Relaxed structures: R-3m LaCuO2(01-12) on Fd-3m Si(100)

2 cells of LaCuO2(01-12) on 3 of Si(100), with [2-1-10] along [011]; the film is strained by +0.2% and −4.9% in the plane and +2.9% along its normal. The learned potential PET-MAD placed the film on the substrate, for up to three pairs of terminations. DFT then relaxed up to 6 Å on each side of the interface, with the rest of the substrate held and the rest of the film rigid, and the same atoms of each slab alone.

The interface (12 Cu, 6 H, 12 La, 24 O and 51 Si atoms), relaxed in r2SCAN+rVV10:
105
Lattice="3.8403 0 0 0 11.5209 0 0 0 56" pbc="T T F"
H 1.923 1.66 7.057
H 1.923 5.5 7.057
H 1.923 9.34 7.057
H 1.915 3.691 8.207
H 1.915 7.531 8.207
H 1.915 11.371 8.207
Si 1.92 2.223 8.431
Si 1.92 6.063 8.431
Si 1.92 9.904 8.431
Si 3.839 1.896 9.722
Si 3.839 5.736 9.722
Si 3.839 9.576 9.722
Si 0 3.818 11.079
Si 0 7.658 11.079
Si 0 11.498 11.079
Si 1.92 0.002 12.435
Si 1.92 3.842 12.435
Si 1.92 7.683 12.435
Si 1.92 1.92 13.789
Si 1.92 5.76 13.789
Si 1.92 9.601 13.789
Si 0 1.92 15.147
Si 0 5.76 15.147
Si 0 9.601 15.147
Si 0 0 16.505
Si 0 3.84 16.505
Si 0 7.681 16.505
Si 1.92 0 17.863
Si 1.92 3.84 17.863
Si 1.92 7.681 17.863
Si 1.92 1.92 19.22
Si 1.92 5.76 19.22
Si 1.92 9.601 19.22
Si 0 1.92 20.578
Si 0 5.76 20.578
Si 0 9.601 20.578
Si 0 0 21.936
Si 0 3.84 21.936
Si 0 7.681 21.936
Si 1.92 0 23.294
Si 1.92 3.84 23.294
Si 1.92 7.681 23.294
Si 1.92 1.92 24.651
Si 1.92 5.76 24.651
Si 1.92 9.601 24.651
Si 0.009 1.863 25.973
Si 3.833 5.844 26.034
Si 0.002 9.559 26.045
Si 3.829 3.831 27.202
Si 0.089 11.492 27.375
Si 3.788 7.707 27.569
Si 1.907 3.719 28.513
Si 2.033 11.453 28.752
Si 1.845 7.835 29.06
Si 1.873 5.58 29.868
Si 1.967 1.95 29.977
Si 2.581 9.78 30.39
O 1.855 5.094 31.518
O 1.812 10.566 31.796
Cu 1.882 3.1 31.955
La 3.807 0.566 32.41
La 3.769 6.315 32.46
Cu 1.801 9.069 32.837
O 1.862 1.765 33.39
O 1.848 7.37 33.391
O 3.778 5.629 34.704
O 3.793 11.409 34.728
Cu 3.794 9.764 35.463
La 1.872 1.143 35.632
Cu 3.785 4.047 35.556
La 1.861 6.843 35.704
O 3.792 2.469 36.394
O 3.784 8.194 36.356
O 1.868 0.944 38.09
O 1.868 6.704 38.09
La 3.788 2.203 38.829
Cu 1.867 5.086 38.828
La 3.788 7.963 38.829
Cu 1.867 10.847 38.828
O 1.867 3.466 39.565
O 1.867 9.226 39.565
O 3.788 2.098 41.269
O 3.788 7.858 41.269
Cu 3.787 0.48 42.007
La 1.867 3.357 42.008
Cu 3.787 6.24 42.007
La 1.867 9.117 42.008
O 3.787 4.62 42.743
O 3.787 10.38 42.743
O 1.869 3.128 44.416
O 1.869 8.888 44.416
Cu 1.868 1.526 45.202
La 3.786 4.389 45.173
Cu 1.868 7.286 45.202
La 3.786 10.149 45.173
O 1.868 5.67 45.972
O 1.868 11.43 45.972
O 3.789 4.109 47.53
O 3.789 9.869 47.53
Cu 3.789 2.458 48.192
Cu 3.789 8.218 48.192
La 1.867 5.466 48.305
La 1.867 11.227 48.305
O 3.788 0.838 48.926
O 3.788 6.599 48.926

The strained slab of R-3m LaCuO2(01-12) alone (12 Cu, 12 La and 24 O atoms), relaxed in r2SCAN+rVV10:
48
Lattice="3.8403 0 0 0 11.5209 0 0 0 30.24" pbc="T T F"
O 1.916 4.876 6.578
O 1.917 10.636 6.576
La 3.836 0.252 7.218
La 3.836 6.014 7.218
Cu 1.917 3.257 7.31
Cu 1.917 9.018 7.307
O 1.917 1.611 7.981
O 1.916 7.373 7.982
O 3.836 0.01 9.549
O 3.836 5.771 9.549
Cu 3.836 4.16 10.314
Cu 3.836 9.921 10.315
La 1.915 1.297 10.356
La 1.915 7.057 10.356
O 3.835 2.568 11.11
O 3.835 8.329 11.11
O 1.914 1.056 12.794
O 1.914 6.817 12.794
La 3.833 2.316 13.533
Cu 1.912 5.199 13.532
La 3.833 8.076 13.533
Cu 1.912 10.96 13.532
O 1.912 3.579 14.269
O 1.912 9.339 14.269
O 3.834 2.21 15.972
O 3.834 7.971 15.972
Cu 3.832 0.593 16.71
La 1.913 3.47 16.711
Cu 3.832 6.353 16.71
La 1.913 9.23 16.711
O 3.832 4.733 17.447
O 3.832 10.493 17.447
O 1.914 3.241 19.12
O 1.914 9.001 19.12
Cu 1.913 1.638 19.905
La 3.832 4.502 19.876
Cu 1.913 7.399 19.905
La 3.832 10.262 19.876
O 1.914 0.022 20.676
O 1.914 5.782 20.676
O 3.834 4.221 22.234
O 3.834 9.982 22.234
Cu 3.835 2.57 22.895
Cu 3.835 8.331 22.895
La 1.912 5.579 23.009
La 1.912 11.34 23.009
O 3.834 0.951 23.629
O 3.834 6.712 23.629
